Relaxed crystal structures

ThSn3 (Pm-3m), relaxed in PBE:
{"group": "Pm-3m", "cell": {"a": 4.761}, "sites": [["Th", "1a", 0, 0, 0], ["Sn", "3c", 0, 0.5, 0.5]]}

Th5Sn3 (P63/mcm), relaxed in PBE:
{"group": "P6_3/mcm", "cell": {"a": 9.435, "c": 6.468}, "sites": [["Th", "4d", "1/3", "2/3", 0], ["Th", "6g", 0.2531, 0, 0.25], ["Sn", "6g", 0.612, 0, 0.25]]}

Th5Sn4 (P63/mcm), relaxed in PBE:
{"group": "P6_3/mcm", "cell": {"a": 9.707, "c": 6.587}, "sites": [["Th", "4d", "1/3", "2/3", 0], ["Th", "6g", 0.2791, 0, 0.25], ["Sn", "6g", 0.619, 0, 0.25], ["Sn", "2b", 0, 0, 0]]}

ThSn2 (Cmcm), relaxed in PBE:
{"group": "Cmcm", "cell": {"a": 4.532, "b": 17.05, "c": 4.436}, "sites": [["Th", "4c", 0, 0.1021, 0.25], ["Sn", "4c", 0, 0.7498, 0.25], ["Sn", "4c", 0, 0.4381, 0.25]]}

Th3Sn2 (P4/mbm), relaxed in PBE:
{"group": "P4/mbm", "cell": {"a": 8.438, "c": 4.294}, "sites": [["Th", "2a", 0, 0, 0], ["Th", "4h", 0.1743, 0.6743, 0.5], ["Sn", "4g", 0.3734, 0.8734, 0]]}

ThSn (Fm-3m), relaxed in PBE:
{"group": "Fm-3m", "cell": {"a": 6.413}, "sites": [["Th", "4a", 0, 0, 0], ["Sn", "4b", 0.5, 0.5, 0.5]]}

ThSb (Fm-3m), relaxed in PBE:
{"group": "Fm-3m", "cell": {"a": 6.37}, "sites": [["Th", "4a", 0, 0, 0], ["Sb", "4b", 0.5, 0.5, 0.5]]}

Th2Sn (I4/mcm), relaxed in PBE:
{"group": "I4/mcm", "cell": {"a": 7.71, "c": 6.296}, "sites": [["Th", "8h", 0.1568, 0.6568, 0], ["Sn", "4a", 0, 0, 0.25]]}

Th2Sn (P63/mmc), relaxed in PBE:
{"group": "P6_3/mmc", "cell": {"a": 5.608, "c": 6.638}, "sites": [["Th", "2a", 0, 0, 0], ["Th", "2d", "1/3", "2/3", 0.75], ["Sn", "2c", "1/3", "2/3", 0.25]]}

Th3Sn (Pm-3n), relaxed in PBE:
{"group": "Pm-3n", "cell": {"a": 6.313}, "sites": [["Sn", "2a", 0, 0, 0], ["Th", "6c", 0.25, 0, 0.5]]}

Th3In (Pm-3n), relaxed in PBE:
{"group": "Pm-3n", "cell": {"a": 6.328}, "sites": [["In", "2a", 0, 0, 0], ["Th", "6c", 0.25, 0, 0.5]]}

Th3In (Pm-3m), relaxed in PBE:
{"group": "Pm-3m", "cell": {"a": 4.958}, "sites": [["In", "1a", 0, 0, 0], ["Th", "3c", 0, 0.5, 0.5]]}
